Relaxed surfaces of Ti9Sb6Te6K4 (R-3m)

Miller indices refer to the conventional cell with roughly a = 4.1 Å, c = 140.4 Å. A slab's termination, or an adsorbate's site, needn't be the most stable one. Unless it was free, the lattice is the bulk crystal's, which may come from another functional.

A (0001) slab (4 K, 6 Sb, 6 Te and 9 Ti atoms, net moment 1.4 μB), relaxed in r2SCAN+rVV10:
25
Lattice="4.0705 0 0 -2.0353 3.5252 0 0 0 58.3046" pbc="T T F"
K 0 0 7.798
Te 2.035 1.175 10.213
Ti 0 2.35 11.784
Sb 0 0 13.352
Ti 0 2.35 14.871
Sb 2.035 1.175 16.386
Ti 0 2.35 17.955
Te 0 0 19.519
K 2.035 1.175 22.01
Te 0 2.35 24.501
Ti 0 0 26.066
Sb 2.035 1.175 27.635
Ti 0 0 29.152
Sb 0 2.35 30.67
Ti 0 0 32.239
Te 2.035 1.175 33.803
K 0 2.35 36.294
Te 0 0 38.785
Ti 2.035 1.175 40.35
Sb 0 2.35 41.918
Ti 2.035 1.175 43.433
Sb 0 0 44.953
Ti 2.035 1.175 46.52
Te 0 2.35 48.092
K 0 0 50.507
